Relaxed structures from a DFT study of these cases:
- Ni (Fm-3m)
- pseudomorphic Ni on Ta(110)

They can include metastable forms and reference structures, such as a clean host or a free molecule. Learned potentials proposed many of the starting structures, and made any amorphous part.

Whole layers (NiTa8), relaxed in r2SCAN+rVV10 with the first 2 atoms held:
9
Lattice="2.8529 0 0 1.9019 2.6897 0 0 0 38.3" pbc="T T F"
Ta 0 0 2
Ta 0.951 1.345 4.329
Ta 1.902 2.689 6.644
Ta 0.952 1.343 8.976
Ta 1.904 2.688 11.308
Ta 0.953 1.342 13.639
Ta 1.904 2.687 15.966
Ta 0.952 1.342 18.278
Ni 1.903 2.687 20.097

Whole layers (NiTa8), relaxed in PBEsol with the first 2 atoms held:
9
Lattice="2.8418 0 0 1.8946 2.6793 0 0 0 38.1522" pbc="T T F"
Ta 0 0 1.992
Ta 0.947 1.34 4.313
Ta 0 0 6.617
Ta 0.948 1.339 8.937
Ta 1.896 2.679 11.256
Ta 0.949 1.339 13.577
Ta 0.001 0 15.892
Ta 0.948 1.34 18.199
Ni 2.841 0.001 20.019

Whole layers (NiTa8), relaxed in rev-vdW-DF2 with the first 2 atoms held:
9
Lattice="2.8583 0 0 1.9055 2.6948 0 0 0 38.3732" pbc="T T F"
Ta 0 0 2.004
Ta 0.953 1.347 4.338
Ta 0.001 0 6.655
Ta 0.953 1.348 8.988
Ta 0.001 0.001 11.322
Ta 0.953 1.348 13.657
Ta 0.001 0.001 15.984
Ta 0.954 1.348 18.303
Ni 1.909 2.695 20.145

Whole layers (NiTa8), relaxed in RPBE with the first 2 atoms held:
9
Lattice="2.8918 0 0 1.9279 2.7264 0 0 0 38.8232" pbc="T T F"
Ta 0 0 2.027
Ta 0.964 1.363 4.388
Ta 0 0 6.734
Ta 0.964 1.363 9.097
Ta 0.001 0 11.46
Ta 3.856 1.364 13.822
Ta 2.892 0.001 16.181
Ta 0.964 1.364 18.521
Ni 1.931 2.725 20.388

Whole layers (Ni2Ta8, net moment 1.4 μB), relaxed in r2SCAN+rVV10 with the first 2 atoms held:
10
Lattice="2.8529 0 0 1.9019 2.6897 0 0 0 38.3" pbc="T T F"
Ta 0 0 2
Ta 0.951 1.345 4.329
Ta 0 0 6.644
Ta 0.951 1.344 8.977
Ta 1.904 2.688 11.309
Ta 0.956 1.343 13.637
Ta 0.001 0.001 15.97
Ta 3.79 1.357 18.262
Ni 2.788 0.048 20.164
Ni 1.182 1.183 21.774

Whole layers (Ni2Ta8, net moment 1.4 μB), relaxed in r2SCAN+rVV10 with the first 2 atoms held:
10
Lattice="2.8529 0 0 1.9019 2.6897 0 0 0 38.3" pbc="T T F"
Ta 0 0 2
Ta 0.951 1.345 4.329
Ta 1.903 2.689 6.644
Ta 0.953 1.344 8.977
Ta 1.903 2.689 11.309
Ta 0.952 1.345 13.637
Ta 1.908 2.686 15.97
Ta 0.973 1.329 18.262
Ni 1.973 2.64 20.164
Ni 3.583 1.501 21.776

Whole layers (Ni2Ta8, net moment 0.9 μB), relaxed in PBEsol with the first 2 atoms held:
10
Lattice="2.8418 0 0 1.8946 2.6793 0 0 0 38.1522" pbc="T T F"
Ta 0 0 1.992
Ta 0.947 1.34 4.313
Ta 2.841 0 6.617
Ta 0.949 1.338 8.937
Ta 1.899 2.676 11.259
Ta 0.955 1.333 13.576
Ta 2.841 0 15.895
Ta 3.763 1.358 18.181
Ni 2.705 0.096 20.07
Ni 1.198 1.162 21.65

Whole layers (Ni2Ta8, net moment 0.9 μB), relaxed in rev-vdW-DF2 with the first 2 atoms held:
10
Lattice="2.8583 0 0 1.9055 2.6948 0 0 0 38.3732" pbc="T T F"
Ta 0 0 2.004
Ta 0.953 1.347 4.338
Ta 2.858 0 6.655
Ta 0.953 1.347 8.988
Ta 1.909 2.692 11.324
Ta 0.958 1.343 13.655
Ta 2.854 0.003 15.986
Ta 3.78 1.369 18.284
Ni 2.715 0.101 20.191
Ni 1.219 1.159 21.809

Whole layers (Ni2Ta8, net moment 1 μB), relaxed in RPBE with the first 2 atoms held:
10
Lattice="2.8918 0 0 1.9279 2.7264 0 0 0 38.8232" pbc="T T F"
Ta 0 0 2.027
Ta 0.964 1.363 4.388
Ta 2.891 0 6.734
Ta 0.964 1.363 9.097
Ta 1.93 2.725 11.463
Ta 0.97 1.359 13.822
Ta 2.889 0.002 16.184
Ta 3.825 1.385 18.506
Ni 2.747 0.103 20.447
Ni 1.238 1.17 22.113

Whole layers (Ni3Ta8, net moment 1.9 μB), relaxed in r2SCAN+rVV10 with the first 2 atoms held:
11
Lattice="2.8529 0 0 1.9019 2.6897 0 0 0 38.3" pbc="T T F"
Ta 0 0 2
Ta 0.951 1.345 4.329
Ta 2.851 0.001 6.644
Ta 3.801 1.346 8.975
Ta 4.754 2.689 11.306
Ta 0.952 1.343 13.637
Ta 2.844 0.006 15.969
Ta 3.765 1.372 18.266
Ni 2.713 0.099 20.133
Ni 1.141 1.211 21.782
Ni 2.411 2.33 23.316

Whole layers (Ni3Ta8, net moment 1.7 μB), relaxed in r2SCAN+rVV10 with the first 2 atoms held:
11
Lattice="2.8529 0 0 1.9019 2.6897 0 0 0 38.3" pbc="T T F"
Ta 0 0 2
Ta 0.951 1.345 4.329
Ta 2.852 0.001 6.644
Ta 3.801 1.347 8.976
Ta 2.852 0 11.307
Ta 0.954 1.343 13.638
Ta 2.846 0.005 15.972
Ta 3.761 1.375 18.269
Ni 2.701 0.108 20.138
Ni 1.24 1.141 21.765
Ni 2.776 0.055 23.242

Whole layers (Ni3Ta8, net moment 1.4 μB), relaxed in PBEsol with the first 2 atoms held:
11
Lattice="2.8418 0 0 1.8946 2.6793 0 0 0 38.1522" pbc="T T F"
Ta 0 0 1.992
Ta 0.947 1.34 4.313
Ta 2.841 0 6.617
Ta 0.948 1.339 8.937
Ta 1.898 2.676 11.257
Ta 0.955 1.334 13.576
Ta 2.84 0.001 15.899
Ta 3.752 1.366 18.193
Ni 2.676 0.117 20.065
Ni 1.223 1.145 21.691
Ni 2.749 0.066 23.197

Whole layers (Ni3Ta8, net moment 1.4 μB), relaxed in rev-vdW-DF2 with the first 2 atoms held:
11
Lattice="2.8583 0 0 1.9055 2.6948 0 0 0 38.3732" pbc="T T F"
Ta 0 0 2.004
Ta 0.953 1.347 4.338
Ta 2.857 0 6.656
Ta 0.953 1.347 8.99
Ta 1.908 2.692 11.325
Ta 0.959 1.343 13.659
Ta 2.854 0.002 15.995
Ta 3.77 1.376 18.302
Ni 2.688 0.12 20.193
Ni 1.236 1.147 21.852
Ni 2.758 0.071 23.387

Whole layers (Ni3Ta8, net moment 1.5 μB), relaxed in RPBE with the first 2 atoms held:
11
Lattice="2.8918 0 0 1.9279 2.7264 0 0 0 38.8232" pbc="T T F"
Ta 0 0 2.027
Ta 0.964 1.363 4.388
Ta 2.892 0 6.734
Ta 0.965 1.363 9.097
Ta 1.932 2.723 11.461
Ta 0.973 1.357 13.823
Ta 0.001 0 16.188
Ta 3.82 1.389 18.516
Ni 2.734 0.112 20.434
Ni 1.264 1.152 22.151
Ni 2.804 0.063 23.721

Whole layers (NiTa8, net moment 0.1 μB), relaxed in r2SCAN+rVV10 with the first 2 atoms held:
9
Lattice="2.8529 0 0 1.9019 2.6897 0 0 0 38.3" pbc="T T F"
Ta 0 0 2
Ta 0.951 1.345 4.329
Ta 1.902 2.689 6.643
Ta 0.951 1.344 8.98
Ta 1.902 2.689 11.309
Ta 3.803 1.345 13.643
Ta 2.852 0 15.927
Ni 3.802 1.345 17.874
Ta 2.852 0 19.754

Whole layers (NiTa8), relaxed in PBEsol with the first 2 atoms held:
9
Lattice="2.8418 0 0 1.8946 2.6793 0 0 0 38.1522" pbc="T T F"
Ta 0 0 1.992
Ta 0.947 1.34 4.313
Ta 2.841 0 6.616
Ta 3.788 1.34 8.94
Ta 2.841 0.001 11.256
Ta 3.788 1.34 13.579
Ta 2.841 0.001 15.86
Ni 3.789 1.34 17.811
Ta 2.841 0.001 19.691

Whole layers (NiTa8), relaxed in rev-vdW-DF2 with the first 2 atoms held:
9
Lattice="2.8583 0 0 1.9055 2.6948 0 0 0 38.3732" pbc="T T F"
Ta 0 0 2.004
Ta 0.953 1.347 4.338
Ta 1.905 2.694 6.654
Ta 0.953 1.346 8.992
Ta 1.906 2.693 11.321
Ta 0.954 1.344 13.657
Ta 1.907 2.691 15.949
Ni 0.956 1.342 17.918
Ta 1.909 2.689 19.817

Whole layers (NiTa8), relaxed in RPBE with the first 2 atoms held:
9
Lattice="2.8918 0 0 1.9279 2.7264 0 0 0 38.8232" pbc="T T F"
Ta 0 0 2.027
Ta 0.964 1.363 4.388
Ta 2.89 0.001 6.733
Ta 3.854 1.364 9.099
Ta 2.889 0.002 11.459
Ta 3.852 1.364 13.825
Ta 2.888 0.001 16.135
Ni 3.853 1.363 18.142
Ta 2.888 0.001 20.067
